Relaxed structures from a DFT study of an O vacancy near the interface of amorphous Al2O3 on amorphous InGaZn4O7

They can include metastable forms and reference structures, such as a clean host or a free molecule. Learned potentials proposed many of the starting structures, and made any amorphous part.

A reaction's end (Al52Ga11HIn11O154Zn44, charge +1), relaxed in r2SCAN:
273
Lattice="11 0 0 0 11 0 0 0 25.5228" pbc="T T T"
O 2.194 0.317 0.021
Al 3.635 1.352 0.046
Zn 3.584 4.376 0.062
Zn 0.574 1.339 0.197
O 5.531 3.888 0.177
O 8.582 7.765 0.189
Zn 2.328 6.91 0.29
Al 10.698 4.592 0.353
Zn 5.102 8.641 0.378
Ga 6.658 0.505 0.515
Zn 10.544 7.907 0.46
O 7.017 9.735 0.595
In 7.576 5.83 0.669
O 3.213 8.817 0.784
Zn 8.631 2.317 1.417
O 6.014 7.209 1.436
O 3.009 5.601 1.454
O 3.971 1.885 1.704
O 10.44 1.572 1.835
O 6.883 1.363 2.13
O 7.777 3.983 2.073
O 10.864 4.488 2.146
O 0.852 7.625 2.138
In 7.748 8.458 2.138
In 5.724 3.205 2.281
Zn 4.475 6.531 2.398
Zn 1.359 5.734 2.575
O 8.673 6.601 2.58
Zn 2.378 8.882 2.607
Zn 10.687 10.906 2.771
Ga 3.063 0.968 3.037
O 9.539 9.366 3.001
O 1.675 10.684 3.032
Zn 0.344 2.8 3.172
O 4.901 4.895 3.344
In 8.954 4.832 3.647
Zn 10.508 7.704 3.583
O 3.8 7.913 3.649
O 6.951 9.558 3.705
Zn 6.314 0.609 3.847
O 2.172 2.434 3.817
O 4.396 10.988 3.836
O 5.486 2.512 4.389
O 1.956 5.487 4.456
Zn 5.257 8.954 4.496
Ga 8.66 10.021 4.642
O 10.22 3.397 4.722
In 3.438 3.869 4.657
O 10.295 0.189 4.796
Zn 5.76 5.783 4.861
O 0.969 8.431 4.924
Zn 1.101 10.397 5.047
O 9.963 6.351 5.061
Zn 2.637 7.303 5.12
O 7.581 5.036 5.289
O 7.66 0.436 5.375
Zn 4.28 0.559 5.695
O 6.372 7.396 5.671
In 0.39 4.863 5.767
Zn 9.445 1.595 5.913
Ga 8.172 6.882 5.937
O 8.955 8.681 5.888
O 4.648 4.684 6.103
O 2.42 0.233 6.2
In 6.458 3.247 6.161
O 4.968 9.75 6.258
O 1.83 3.585 6.669
In 10.814 8.038 6.664
O 3.319 7.675 6.893
Zn 6.601 10.783 6.889
O 5.395 1.46 7.041
Zn 1.516 1.659 7.033
O 8.221 2.497 7.131
Zn 5.388 8.12 7.34
Zn 2.91 9.597 7.357
O 0.594 6.203 7.454
O 10.707 1.469 7.606
O 8.72 6.872 7.776
O 0.898 9.376 7.775
Zn 4.69 5.157 7.977
O 6.251 4.038 8.186
Zn 2.325 6.856 8.297
O 6.695 9.556 8.386
Ga 1.997 3.852 8.519
Zn 4.261 1.227 8.592
Zn 9.728 2.865 8.559
Zn 7.357 5.591 8.742
O 5.62 6.723 8.714
Zn 0.016 10.845 8.655
Zn 7.015 2.355 8.756
O 2.588 2.136 8.914
Zn 10.278 5.734 8.963
O 3.848 10.321 8.979
O 3.12 5.155 9.136
In 8.292 8.502 9.165
O 8.825 4.471 9.347
O 0.422 4.008 9.42
O 9.452 10.148 9.691
O 5.722 1.422 9.929
O 2.535 7.747 9.979
Zn 5.621 10.16 10.009
O 8.535 2.053 10.083
O 1.03 0.127 10.338
O 10.542 7.13 10.277
O 7.634 7.047 10.481
In 2.628 9.787 10.627
Zn 5.74 6.781 10.678
H 4.012 8.05 10.677
Ga 8.444 0.37 10.798
In 2.168 1.799 11.014
Ga 8.433 3.717 11.107
Ga 1.154 7.279 11.107
Zn 3.555 5.178 11.177
O 4.7 8.565 11.183
O 6.603 3.984 11.347
O 7.086 10.264 11.285
Ga 5.447 2.511 11.373
Zn 0.438 4.435 11.372
O 3.756 3.262 11.514
Zn 10.663 9.997 11.451
O 3.53 0.325 11.752
O 9.642 4.953 11.845
Zn 9.081 6.932 11.768
O 1.79 5.768 12.04
O 1.171 8.878 12.019
O 9.598 0.411 12.226
O 0.692 2.691 12.158
O 9.411 8.663 12.641
Zn 6.392 5.376 12.775
O 8.454 2.721 12.879
Zn 4.846 7.531 13.018
Zn 7.744 9.592 13
O 5.661 1.636 13.095
Ga 10.155 1.973 13.11
Al 4.146 0.53 13.377
O 8.012 6.223 13.609
Zn 0.007 8.585 13.707
Zn 9.634 5.218 13.811
O 3.072 7.49 13.826
Zn 4.303 3.262 14.041
Al 2.01 6.054 14.03
Ga 7.112 2.459 14.102
O 6.335 8.296 14.087
O 3.182 1.667 14.197
Zn 1.545 2.684 14.155
O 2.724 4.417 14.221
O 0.23 6.666 14.185
O 0.219 1.187 14.332
O 6.167 4.107 14.302
O 4.246 9.989 14.295
O 10.536 3.696 14.409
O 7.213 10.614 14.583
O 1.272 9.597 14.805
Al 2.9 8.9 14.892
Al 7.595 7.308 14.971
Al 5.786 9.758 15.246
Al 0.388 10.978 15.516
O 7.8 1.888 15.73
O 9.091 7.811 15.817
Al 8.141 0.178 15.945
O 9.727 10.41 15.924
Al 5.9 4.78 16.048
O 4.346 5.691 15.992
O 1.808 6.004 15.956
Al 0.168 6.721 16.025
O 4.592 3.233 16.125
Al 10.766 3.771 16.128
Al 2.961 4.431 16.134
O 1.5 3.241 16.249
O 6.825 6.375 16.223
O 5.33 0.152 16.54
O 3.212 8.405 16.549
O 10.106 5.413 16.578
O 6.406 8.901 16.682
O 0.927 0.524 17.016
O 7.403 4.146 16.958
O 0.352 8.198 17.046
Al 9.749 8.967 16.962
Al 4.841 1.779 17.094
O 9.851 2.847 17.243
Al 3.531 6.487 17.407
Al 1.622 1.982 17.525
Al 7.961 2.514 17.517
Al 8.551 5.359 17.538
O 7.752 0.04 17.7
Al 6.435 7.46 17.791
Al 1.95 8.66 17.796
O 3.293 1.533 17.933
O 3.068 4.727 17.916
Al 6.099 10.252 17.967
O 6.166 2.336 18.189
O 5.043 6.543 18.426
O 7.797 6.603 18.559
O 2.439 7.209 18.611
O 9.484 9.433 18.658
O 2.229 10.038 18.822
O 1.095 2.932 18.914
O 8.779 1.908 19.106
Al 10.198 3.069 19.108
O 9.18 4.575 19.088
O 5.986 8.82 19.062
Al 8.952 0.146 19.239
Al 3.343 0.34 19.246
O 5.105 0.135 19.317
Al 2.513 4.18 19.476
Al 5.75 3.097 19.71
O 6.467 4.69 20.048
O 3.949 3.108 20.099
O 1.146 5.294 20.062
Al 5.205 5.931 20.08
O 0.736 8.409 20.144
Al 10.009 8.505 20.059
Al 8.195 5.623 20.152
O 10.686 0.257 20.255
Al 2.034 6.965 20.324
Al 1.193 10.141 20.415
O 9.347 6.993 20.466
O 3.58 5.585 20.633
Al 5.052 8.647 20.565
O 7.763 10.801 20.551
O 2.46 0.417 20.785
Al 6.115 0.347 20.859
O 10.543 3.035 20.946
O 3.318 8.344 20.971
O 5.918 2.072 21.14
O 5.868 7.162 21.187
Al 0.578 4.372 21.425
O 9.527 9.188 21.643
Al 10.755 1.432 21.671
O 5.309 9.987 21.661
Al 4.275 2.635 21.845
O 8.379 5.549 22.028
O 2.193 3.774 22.056
O 1.839 6.642 22.138
Al 9.035 7.301 22.191
Al 8.413 10.486 22.227
O 0.961 10.069 22.36
O 9.244 1.13 22.522
Al 3.296 5.343 22.509
Al 2.363 0.32 22.578
Al 2.979 8.081 22.742
O 3.974 1.153 22.771
O 4.726 4.089 22.816
O 1.079 1.617 22.941
O 6.847 0.327 22.998
O 10.798 4.82 22.972
O 7.643 7.938 23.017
Al 5.984 7.225 23.087
O 4.218 6.842 23.162
Al 8.964 4.587 23.348
O 10.44 7.498 23.283
O 7.564 3.382 23.409
Al 10.626 9.314 23.382
Al 5.083 10.571 23.389
O 3.267 9.855 23.497
Al 7.913 1.662 23.555
Al 0.818 6.365 23.656
Al 1.655 3.269 23.777
O 8.975 9.953 23.898
Al 6.05 4.221 24.006
O 2.3 5.106 24.106
O 5.769 8.877 24.101
O 6.539 5.886 24.221
O 1.941 7.878 24.218
Al 7.718 8.892 24.565
O 3.03 2.736 24.762
Al 2.13 9.571 25.021
O 5.062 0.417 25.091
O 0.408 3.169 25.115
O 9.088 4.746 25.133
O 0.307 9.547 25.1
O 8.033 1.477 25.285
O 0.37 6.158 25.442

A reaction's end (Al52Ga11HIn11O154Zn44, charge +1), relaxed in r2SCAN:
273
Lattice="11 0 0 0 11 0 0 0 25.5228" pbc="T T T"
O 2.185 0.321 0.008
Al 3.627 1.353 0.048
Zn 3.575 4.391 0.051
Zn 0.559 1.331 0.196
O 5.525 3.894 0.172
O 8.566 7.755 0.179
Al 10.686 4.582 0.352
Zn 2.269 6.949 0.352
Zn 10.523 7.903 0.438
Zn 5.093 8.637 0.382
Ga 6.649 0.501 0.518
O 7.008 9.731 0.589
In 7.564 5.819 0.662
O 3.21 8.833 0.79
Zn 8.62 2.312 1.417
O 2.993 5.598 1.447
O 6.013 7.199 1.435
O 3.962 1.875 1.706
O 10.424 1.558 1.829
O 6.88 1.363 2.128
O 7.761 3.986 2.065
O 10.85 4.475 2.144
O 0.864 7.607 2.099
In 7.744 8.452 2.129
In 5.709 3.194 2.273
Zn 4.464 6.519 2.383
Zn 1.349 5.706 2.574
O 8.696 6.603 2.576
Zn 2.364 8.885 2.616
Zn 10.69 10.896 2.779
Ga 3.054 0.953 3.041
O 9.534 9.357 2.98
O 1.667 10.677 3.035
Zn 0.327 2.78 3.165
O 4.875 4.875 3.324
Zn 10.478 7.67 3.525
In 8.936 4.82 3.643
O 3.795 7.905 3.626
O 6.951 9.573 3.677
O 2.155 2.421 3.806
O 4.396 10.979 3.828
Zn 6.314 0.612 3.852
O 5.484 2.501 4.386
O 1.941 5.465 4.447
Zn 5.255 8.956 4.454
In 3.421 3.845 4.644
Ga 8.651 10.007 4.627
O 10.193 3.372 4.707
O 10.289 0.165 4.795
Zn 5.738 5.762 4.832
O 0.938 8.395 4.851
O 9.942 6.327 5.056
Zn 2.612 7.294 5.078
Zn 1.078 10.353 5.087
O 7.558 5.018 5.28
O 7.666 0.428 5.375
O 6.351 7.385 5.597
Zn 4.296 0.541 5.699
In 0.366 4.833 5.747
Zn 9.426 1.569 5.912
Ga 8.131 6.862 5.933
O 8.916 8.655 5.864
O 4.635 4.66 6.08
O 2.434 0.225 6.178
In 6.446 3.245 6.164
O 5.029 9.755 6.223
O 1.803 3.558 6.647
In 10.781 7.992 6.593
O 3.271 7.703 6.84
Zn 6.63 10.776 6.91
Zn 1.491 1.628 6.996
O 5.403 1.454 7.054
O 8.204 2.489 7.133
Zn 5.348 8.136 7.257
O 0.552 6.176 7.427
Zn 2.853 9.596 7.385
O 10.692 1.459 7.606
O 0.831 9.423 7.6
O 8.675 6.854 7.774
Zn 4.656 5.115 7.951
O 6.224 4.03 8.206
Zn 2.307 6.813 8.221
O 6.729 9.592 8.437
Zn 9.696 2.867 8.532
Ga 1.946 3.807 8.499
Zn 4.23 1.191 8.578
O 5.561 6.74 8.568
Zn 0.036 10.82 8.643
Zn 6.976 2.325 8.744
Zn 7.277 5.609 8.822
O 2.548 2.101 8.89
Zn 10.221 5.731 8.918
O 3.864 10.294 8.944
O 3.081 5.109 9.086
In 8.309 8.48 9.172
O 8.776 4.473 9.346
O 0.373 4.006 9.402
O 9.483 10.125 9.698
O 5.682 1.424 9.941
O 2.395 7.675 9.891
O 8.528 2.043 10.063
Zn 5.67 10.221 10.063
O 10.413 7.139 10.25
O 1.138 10.974 10.28
Zn 5.461 7.185 10.431
O 7.465 7.061 10.485
In 2.803 9.602 10.661
Ga 8.518 0.368 10.8
In 2.137 1.698 10.978
Ga 8.42 3.682 11.075
Zn 3.419 5.129 11.097
Ga 1.058 7.258 11.05
O 4.739 8.766 11.244
Ga 5.392 2.517 11.374
O 6.579 3.985 11.354
Zn 0.389 4.402 11.356
Zn 10.756 9.995 11.418
O 7.132 10.358 11.352
O 3.69 3.225 11.487
H 4.795 6.016 11.635
Zn 8.981 6.969 11.729
O 3.495 0.295 11.79
O 9.585 4.948 11.846
O 1.711 5.762 12.03
O 1.182 8.809 12.03
O 0.701 2.666 12.141
O 9.709 0.422 12.195
O 9.407 8.662 12.645
Zn 6.71 5.194 12.839
O 8.425 2.67 12.872
Zn 4.758 8.133 13.042
Zn 7.789 9.645 13.028
O 5.616 1.655 13.113
Ga 10.159 1.989 13.117
Al 4.114 0.541 13.392
O 8.044 6.278 13.636
Zn 0.017 8.597 13.687
Zn 9.733 5.312 13.789
O 3.078 7.527 13.849
Al 2.031 6.074 14.011
Ga 7.106 2.386 14.122
Zn 1.554 2.698 14.133
Zn 4.304 3.247 14.078
O 6.378 8.363 14.11
O 2.737 4.429 14.213
O 0.244 6.684 14.206
O 3.169 1.651 14.267
O 6.188 4.072 14.342
O 4.256 9.972 14.304
O 0.196 1.233 14.382
O 10.525 3.72 14.387
O 7.22 10.693 14.601
O 1.259 9.621 14.816
Al 2.866 8.906 14.948
Al 7.591 7.351 15.004
Al 5.813 9.808 15.285
Al 0.384 0 15.536
O 7.813 1.91 15.768
O 9.092 7.821 15.842
O 9.73 10.418 15.945
Al 8.16 0.203 15.985
O 4.347 5.691 16.006
O 1.83 6.022 15.957
Al 0.193 6.727 16.046
O 4.594 3.24 16.142
Al 10.759 3.769 16.11
Al 2.958 4.444 16.138
Al 5.903 4.79 16.071
O 1.497 3.256 16.245
O 6.804 6.397 16.221
O 5.33 0.162 16.557
O 10.122 5.42 16.578
O 3.211 8.425 16.588
O 6.436 8.923 16.698
O 0.926 0.534 17.039
O 7.409 4.174 16.983
Al 9.757 8.974 16.98
Al 4.842 1.791 17.114
O 0.36 8.204 17.064
O 9.852 2.866 17.25
Al 3.531 6.484 17.42
Al 1.625 1.998 17.526
Al 7.964 2.544 17.541
Al 8.577 5.37 17.553
O 7.753 0.05 17.727
Al 6.435 7.467 17.8
Al 1.947 8.662 17.839
O 3.293 1.54 17.941
O 3.063 4.728 17.923
Al 6.105 10.264 17.997
O 6.17 2.351 18.201
O 5.046 6.542 18.432
O 7.804 6.613 18.559
O 2.441 7.202 18.627
O 9.486 9.443 18.671
O 2.236 10.049 18.843
O 1.099 2.939 18.92
O 8.785 1.921 19.116
Al 10.209 3.078 19.115
O 9.191 4.587 19.101
O 5.97 8.823 19.068
O 5.108 0.151 19.332
Al 8.955 0.158 19.256
Al 3.344 0.357 19.264
Al 2.513 4.184 19.486
Al 5.751 3.102 19.727
O 3.949 3.108 20.102
O 6.47 4.696 20.056
O 1.142 5.296 20.07
Al 5.202 5.932 20.087
O 0.738 8.417 20.138
Al 10.01 8.512 20.068
Al 8.194 5.63 20.16
O 10.684 0.263 20.264
Al 2.032 6.963 20.337
Al 1.193 10.15 20.427
O 9.344 7.001 20.472
O 3.577 5.583 20.637
Al 5.041 8.649 20.574
O 7.761 10.804 20.559
O 2.455 0.432 20.799
Al 6.116 0.354 20.886
O 10.544 3.036 20.951
O 3.311 8.342 20.981
O 5.914 2.079 21.156
O 5.863 7.165 21.189
Al 0.578 4.372 21.432
Al 10.751 1.435 21.68
O 9.532 9.194 21.651
O 5.298 9.988 21.666
Al 4.26 2.638 21.852
O 8.378 5.552 22.031
O 2.195 3.765 22.052
O 1.834 6.642 22.145
Al 9.034 7.301 22.198
Al 8.411 10.485 22.234
O 0.959 10.071 22.364
O 9.238 1.131 22.527
Al 3.291 5.341 22.515
Al 2.357 0.323 22.591
O 3.969 1.152 22.779
O 4.72 4.091 22.817
Al 2.975 8.077 22.755
O 1.072 1.617 22.949
O 6.839 0.327 22.991
O 10.793 4.817 22.974
O 7.637 7.946 23.009
Al 5.979 7.225 23.088
O 4.215 6.837 23.164
Al 8.96 4.583 23.347
O 10.438 7.498 23.288
O 7.557 3.382 23.402
Al 10.622 9.316 23.383
Al 5.072 10.567 23.395
O 3.261 9.852 23.5
Al 7.903 1.664 23.554
Al 0.82 6.36 23.665
Al 1.65 3.268 23.782
O 8.969 9.953 23.904
Al 6.045 4.221 24.002
O 2.287 5.098 24.1
O 5.76 8.873 24.102
O 6.539 5.885 24.212
O 1.939 7.871 24.232
Al 7.707 8.892 24.563
O 3.029 2.74 24.762
Al 2.125 9.572 25.024
O 5.054 0.415 25.093
O 0.401 3.162 25.116
O 9.077 4.735 25.132
O 0.301 9.547 25.098
O 8.018 1.477 25.281
O 0.35 6.148 25.438

A reaction's end (Al52Ga11HIn11O154Zn44, charge +1), relaxed in r2SCAN:
273
Lattice="11 0 0 0 11 0 0 0 25.5228" pbc="T T T"
O 2.189 0.323 0.017
Al 3.629 1.357 0.049
Zn 3.578 4.396 0.049
Zn 0.563 1.335 0.19
O 5.527 3.894 0.173
O 8.569 7.759 0.184
Zn 2.276 6.948 0.348
Al 10.69 4.586 0.354
Zn 10.528 7.908 0.436
Zn 5.097 8.639 0.381
Ga 6.651 0.504 0.52
O 7.011 9.734 0.593
In 7.568 5.823 0.66
O 3.215 8.834 0.794
Zn 8.625 2.313 1.419
O 6.017 7.201 1.437
O 3.001 5.602 1.45
O 3.969 1.876 1.71
O 10.431 1.562 1.829
O 6.882 1.36 2.136
O 7.771 3.989 2.064
O 10.859 4.477 2.146
O 0.871 7.608 2.108
In 7.745 8.454 2.132
In 5.72 3.199 2.273
Zn 4.47 6.523 2.389
Zn 1.36 5.709 2.583
O 8.705 6.61 2.588
Zn 2.377 8.878 2.622
Zn 10.685 10.897 2.768
Ga 3.061 0.955 3.041
O 9.537 9.359 2.982
O 1.67 10.676 3.03
Zn 0.337 2.781 3.165
O 4.888 4.881 3.329
Zn 10.482 7.668 3.527
In 8.949 4.819 3.643
O 3.803 7.901 3.646
O 6.949 9.564 3.689
O 2.162 2.416 3.818
Zn 6.306 0.611 3.862
O 4.389 10.982 3.85
O 5.492 2.51 4.385
O 1.956 5.458 4.456
Zn 5.273 8.93 4.492
In 3.441 3.84 4.644
Ga 8.653 10.005 4.631
O 10.204 3.366 4.709
O 10.291 0.163 4.797
Zn 5.745 5.762 4.844
O 0.96 8.397 4.866
Zn 1.09 10.357 5.044
O 9.97 6.32 5.06
Zn 2.633 7.283 5.105
O 7.569 5.021 5.277
O 7.662 0.421 5.384
O 6.352 7.379 5.637
Zn 4.268 0.508 5.721
In 0.383 4.815 5.751
Zn 9.434 1.56 5.923
Ga 8.14 6.856 5.929
O 8.933 8.646 5.855
O 4.638 4.666 6.09
O 2.404 0.179 6.212
In 6.446 3.235 6.17
O 5.01 9.731 6.253
In 10.793 7.965 6.588
O 1.819 3.547 6.667
O 3.287 7.653 6.885
Zn 6.622 10.77 6.919
O 5.382 1.438 7.048
Zn 1.504 1.62 7.02
O 8.218 2.49 7.135
Zn 5.385 8.137 7.33
O 0.57 6.145 7.444
Zn 2.858 9.558 7.403
O 10.701 1.432 7.622
O 0.862 9.28 7.727
O 8.697 6.842 7.757
Zn 4.669 5.147 7.954
O 6.227 4.028 8.196
Zn 2.284 6.805 8.256
O 6.757 9.552 8.422
Ga 1.958 3.809 8.515
Zn 4.241 1.138 8.598
Zn 9.708 2.851 8.559
Zn 0.055 10.774 8.621
O 5.568 6.739 8.656
Zn 7.005 2.344 8.753
Zn 7.288 5.61 8.806
O 2.559 2.088 8.902
Zn 10.219 5.718 8.924
O 3.865 10.242 8.968
O 3.135 5.059 9.159
In 8.385 8.48 9.155
O 0.382 3.998 9.408
O 8.775 4.478 9.35
O 9.488 10.16 9.692
O 5.73 1.375 9.91
O 2.444 7.516 10.03
O 8.535 2.073 10.086
Zn 5.705 10.146 10.066
O 10.367 7.198 10.195
O 1.169 10.885 10.254
H 3.767 3.681 10.484
O 7.546 7.082 10.462
Zn 5.614 7.113 10.582
In 2.858 9.55 10.725
Ga 8.531 0.392 10.809
In 2.086 1.61 10.96
Ga 8.424 3.734 11.109
Zn 3.444 5.982 11.051
Ga 0.935 7.287 11.095
O 3.767 3.145 11.298
O 4.777 8.761 11.277
Ga 5.53 2.423 11.385
O 6.582 3.966 11.367
Zn 0.453 4.396 11.364
Zn 10.746 10.001 11.419
O 7.146 10.385 11.36
O 3.501 0.302 11.795
O 9.649 4.97 11.828
Zn 8.957 6.953 11.786
O 1.172 8.826 12.043
O 0.745 2.66 12.139
O 1.678 5.814 12.054
O 9.753 0.459 12.174
O 9.4 8.678 12.638
Zn 6.316 5.41 12.719
O 8.456 2.697 12.869
Zn 4.822 7.708 12.984
Zn 7.733 9.605 13.021
O 5.651 1.656 13.115
Ga 10.182 2.006 13.127
Al 4.138 0.531 13.398
O 7.974 6.235 13.58
Zn 10.986 8.613 13.719
Zn 9.644 5.27 13.787
O 3.054 7.511 13.834
Al 1.985 6.073 14.013
Ga 7.125 2.5 14.113
Zn 1.572 2.707 14.141
Zn 4.329 3.285 14.133
O 6.343 8.328 14.107
O 3.208 1.702 14.21
O 2.731 4.437 14.209
O 0.196 6.689 14.192
O 6.166 4.14 14.303
O 4.237 9.998 14.331
O 0.226 1.237 14.378
O 10.53 3.724 14.379
O 7.209 10.645 14.6
O 1.261 9.62 14.816
Al 2.883 8.906 14.915
Al 7.585 7.315 14.964
Al 5.789 9.779 15.267
Al 0.385 0 15.535
O 7.801 1.916 15.739
O 9.083 7.822 15.812
O 1.78 6.01 15.938
O 9.723 10.427 15.93
Al 8.14 0.205 15.957
O 4.335 5.713 16.002
Al 0.146 6.734 16.025
Al 10.757 3.778 16.106
Al 2.931 4.477 16.138
Al 5.894 4.807 16.062
O 1.495 3.26 16.244
O 4.608 3.261 16.16
O 6.819 6.396 16.227
O 5.33 0.173 16.556
O 10.092 5.418 16.566
O 3.197 8.405 16.567
O 6.404 8.922 16.702
O 0.921 0.54 17.038
O 7.397 4.165 16.967
Al 9.737 8.979 16.963
Al 4.847 1.797 17.118
O 0.339 8.205 17.055
O 9.849 2.863 17.238
Al 3.541 6.512 17.424
Al 1.621 2.003 17.524
Al 7.962 2.536 17.528
Al 8.551 5.372 17.541
O 7.752 0.06 17.709
Al 6.439 7.479 17.803
Al 1.933 8.664 17.815
O 3.29 1.548 17.937
O 3.054 4.754 17.919
Al 6.099 10.269 17.983
O 6.174 2.349 18.208
O 5.049 6.556 18.436
O 7.801 6.617 18.562
O 2.437 7.217 18.625
O 9.475 9.443 18.661
O 2.227 10.047 18.829
O 1.096 2.951 18.914
O 8.786 1.923 19.108
Al 10.204 3.083 19.106
O 9.182 4.587 19.089
O 5.984 8.835 19.076
Al 8.95 0.16 19.244
Al 3.337 0.353 19.25
O 5.1 0.152 19.326
Al 2.512 4.197 19.479
Al 5.752 3.11 19.726
O 3.948 3.122 20.096
O 6.47 4.703 20.057
O 1.143 5.304 20.071
Al 5.205 5.94 20.09
O 0.732 8.42 20.141
Al 10.003 8.516 20.061
Al 8.198 5.632 20.156
O 10.681 0.264 20.259
Al 2.029 6.975 20.335
Al 1.19 10.151 20.419
O 9.346 7.002 20.471
O 3.578 5.594 20.637
Al 5.045 8.657 20.574
O 7.759 10.815 20.555
O 2.454 0.431 20.789
Al 6.111 0.359 20.871
O 10.543 3.04 20.945
O 3.312 8.352 20.981
O 5.908 2.083 21.154
O 5.864 7.172 21.193
Al 0.58 4.373 21.429
O 9.525 9.197 21.647
Al 10.75 1.438 21.673
O 5.301 9.997 21.666
Al 4.253 2.645 21.847
O 8.382 5.553 22.03
O 2.198 3.769 22.052
O 1.837 6.65 22.145
Al 9.036 7.305 22.196
Al 8.409 10.492 22.23
O 0.959 10.074 22.361
O 9.24 1.136 22.527
Al 3.293 5.348 22.513
Al 2.357 0.326 22.583
O 3.965 1.159 22.776
O 4.72 4.095 22.816
Al 2.977 8.084 22.755
O 1.073 1.621 22.945
O 6.843 0.332 22.999
O 10.799 4.819 22.973
O 7.64 7.943 23.016
Al 5.98 7.229 23.089
O 4.216 6.843 23.166
Al 8.964 4.585 23.346
O 10.441 7.503 23.287
O 7.561 3.385 23.405
Al 10.623 9.321 23.38
Al 5.076 10.577 23.394
O 3.262 9.858 23.501
Al 7.907 1.666 23.558
Al 0.822 6.365 23.663
Al 1.651 3.272 23.781
O 8.97 9.956 23.902
Al 6.046 4.223 24.001
O 2.29 5.103 24.1
O 5.763 8.878 24.102
O 6.537 5.887 24.215
O 1.942 7.876 24.235
Al 7.71 8.895 24.563
O 3.027 2.743 24.767
Al 2.129 9.576 25.026
O 5.057 0.421 25.093
O 0.402 3.166 25.115
O 9.082 4.741 25.131
O 0.303 9.553 25.098
O 8.022 1.48 25.286
O 0.355 6.153 25.439
